Relaxed crystal structures

Al2CrF9 (P-3m1), relaxed in r2SCAN+U:
{"group": "P-3m1", "cell": {"a": 5.18, "c": 6.367}, "sites": [["Al", "2d", "1/3", "2/3", 0.3407], ["Cr", "1a", 0, 0, 0], ["F", "3f", 0.5, 0, 0.5], ["F", "6i", 0.1711, 0.8289, 0.1753]]}

Cs2CrF4 (P4/mmm), relaxed in HSE06:
{"group": "P4/mmm", "cell": {"a": 6.768, "c": 3.926}, "sites": [["Cr", "1a", 0, 0, 0], ["Cs", "2e", 0, 0.5, 0.5], ["F", "4j", 0.2014, 0.2014, 0]]}

HgAlCrF5 (Imma), relaxed in r2SCAN+U:
{"group": "Imma", "cell": {"a": 9.152, "b": 6.945, "c": 8.476}, "sites": [["Al", "4a", 0, 0, 0], ["Cr", "4c", 0.25, 0.25, 0.25], ["Hg", "4e", 0, 0.25, 0.5048], ["F", "4e", 0, 0.25, 0.9399], ["F", "16j", 0.139, 0.0488, 0.1443]]}

Hg2AlCrF5 (Cmmm), relaxed in r2SCAN+U:
{"group": "Cmmm", "cell": {"a": 6.945, "b": 17.032, "c": 5.373}, "sites": [["Al", "4e", 0.25, 0.25, 0], ["Cr", "4j", 0, 0.1723, 0.5], ["Hg", "2d", 0, 0, 0.5], ["Hg", "2c", 0.5, 0, 0.5], ["Hg", "4g", 0.2548, 0, 0], ["F", "4i", 0, 0.2817, 0], ["F", "16r", 0.1969, 0.1792, 0.2402]]}

HgAl2CrF8 (Cmmm), relaxed in r2SCAN+U:
{"group": "Cmmm", "cell": {"a": 10.277, "b": 5.552, "c": 6.313}, "sites": [["Al", "4g", 0.1383, 0, 0], ["Cr", "2d", 0, 0, 0.5], ["Hg", "2c", 0.5, 0, 0.5], ["F", "4i", 0, 0.2106, 0], ["F", "4e", 0.25, 0.25, 0], ["F", "8o", 0.1374, 0, 0.2837]]}

AlCrF5 (C2/c), relaxed in r2SCAN+U:
{"group": "C2/c", "cell": {"a": 7.614, "b": 7.377, "c": 7.194, "beta": 123.74}, "sites": [["Al", "4a", 0, 0, 0], ["Cr", "4b", 0, 0.5, 0], ["F", "4e", 0, 0.0396, 0.25], ["F", "8f", 0.2858, 0.9824, 0.1695], ["F", "8f", 0.0197, 0.2376, 0.9732]]}

HgAlCrF5 (C2/c), relaxed in r2SCAN+U:
{"group": "C2/c", "cell": {"a": 11.249, "b": 8.75, "c": 6.898, "beta": 126.91}, "sites": [["Al", "4a", 0, 0, 0], ["Cr", "4d", 0.25, 0.25, 0.5], ["Hg", "4b", 0, 0.5, 0], ["F", "4e", 0, 0.9393, 0.25], ["F", "8f", 0.8479, 0.1286, 0.8974], ["F", "8f", 0.1305, 0.1497, 0.1847]]}

HgAl2CrF8 (Cmmm), relaxed in HSE06:
{"group": "Cmmm", "cell": {"a": 10.27, "b": 5.634, "c": 6.34}, "sites": [["Al", "4g", 0.1388, 0, 0], ["Cr", "2d", 0, 0, 0.5], ["Hg", "2c", 0.5, 0, 0.5], ["F", "4i", 0, 0.2067, 0], ["F", "4e", 0.25, 0.25, 0], ["F", "8o", 0.1369, 0, 0.2826]]}
